Relaxed structures from a DFT study of Mg on Ti's site in TiSi2 (Fddd)

They can include metastable forms and reference structures, such as a clean host or a free molecule. Learned potentials proposed many of the starting structures, and made any amorphous part.

A periodic cell (MgSi64Ti31), relaxed in PBEsol:
96
Lattice="0 8.1787 -8.4994 0 -8.1787 -8.4994 -9.5211 8.1787 0" pbc="T T T"
Si -1.191 -0.7 -14.876
Ti -1.191 2.047 -14.876
Si -3.582 3.385 -14.878
Si -5.952 4.807 -14.877
Ti -8.332 6.151 -14.875
Si -8.322 8.887 -14.878
Si -2.386 1.339 -12.764
Si -4.765 2.757 -12.761
Ti -7.15 4.085 -12.752
Ti -2.39 4.085 -12.761
Si -9.516 5.423 -12.756
Si -4.766 5.422 -12.753
Si -7.138 6.85 -12.753
Ti -9.514 8.187 -12.761
Si -7.139 9.514 -12.761
Si -9.517 10.932 -12.764
Si -2.378 -1.328 -12.749
Si -1.195 -4.805 -10.603
Ti -1.19 -2.043 -10.626
Si -3.566 -0.704 -10.627
Si -5.952 0.7 -10.626
Si -1.195 0.72 -10.649
Ti -8.331 2.042 -10.608
Ti -3.573 2.042 -10.644
Si -5.952 3.373 -10.626
Si -1.187 3.373 -10.649
Si -8.334 4.796 -10.62
Si -3.569 4.796 -10.633
Ti -5.952 6.136 -10.626
Ti -1.192 6.135 -10.626
Si -8.334 7.476 -10.632
Si -3.569 7.476 -10.619
Si -5.952 8.899 -10.626
Ti -8.331 10.229 -10.644
Si -8.338 12.975 -10.627
Si -2.395 2.795 -8.568
Si -9.508 9.477 -8.568
Si -2.386 -5.425 -8.488
Ti -4.758 -4.082 -8.504
Si -2.378 -2.757 -8.503
Si -4.758 -1.335 -8.5
Ti -7.145 -0.004 -8.504
Ti -2.374 -0.004 -8.509
Si -9.517 1.339 -8.488
Si -4.766 1.346 -8.516
Si -7.139 2.757 -8.491
Ti -9.514 4.085 -8.491
Ti -4.754 4.085 -8.501
Ti -0.008 4.097 -8.509
Si -7.137 5.422 -8.499
Si -2.387 5.422 -8.496
Si -9.516 6.849 -8.496
Si -4.766 6.849 -8.499
Si -0.004 6.85 -8.503
Ti -7.15 8.187 -8.5
Ti -2.39 8.186 -8.491
Si -4.764 9.514 -8.491
Si -7.137 10.925 -8.516
Si -7.146 13.607 -8.501
Si -1.191 -3.385 -6.376
Ti -3.572 -2.059 -6.376
Si -1.191 -0.802 -6.376
Si -5.952 -0.714 -6.378
Si -3.629 0.66 -6.394
Ti -5.932 2.047 -6.376
Mg -1.191 2.047 -6.376
Si -8.322 3.385 -6.374
Si -3.629 3.433 -6.359
Si -5.952 4.806 -6.374
Si -1.191 4.895 -6.376
Ti -8.331 6.12 -6.377
Ti -3.572 6.152 -6.377
Si -5.951 7.465 -6.375
Si -8.275 8.839 -6.359
Si -3.582 8.887 -6.374
Ti -5.971 10.225 -6.376
Si -8.274 11.612 -6.394
Si -2.387 -1.33 -4.256
Ti -4.754 0.008 -4.252
Si -4.758 5.428 -4.252
Si -7.145 6.843 -4.252
Si -0.004 -2.757 -4.249
Ti -0.008 -0.004 -4.244
Si -2.395 1.297 -4.184
Si -4.766 2.747 -4.237
Ti -7.145 4.097 -4.249
Ti -2.374 4.098 -4.244
Ti -4.758 8.175 -4.249
Si -7.137 9.525 -4.237
Si -9.508 10.974 -4.184
Si -1.188 0.72 -2.103
Ti -3.572 2.05 -2.108
Si -5.952 3.393 -2.126
Si -3.566 4.797 -2.125
Ti -5.952 6.136 -2.126
Si -8.337 7.475 -2.125
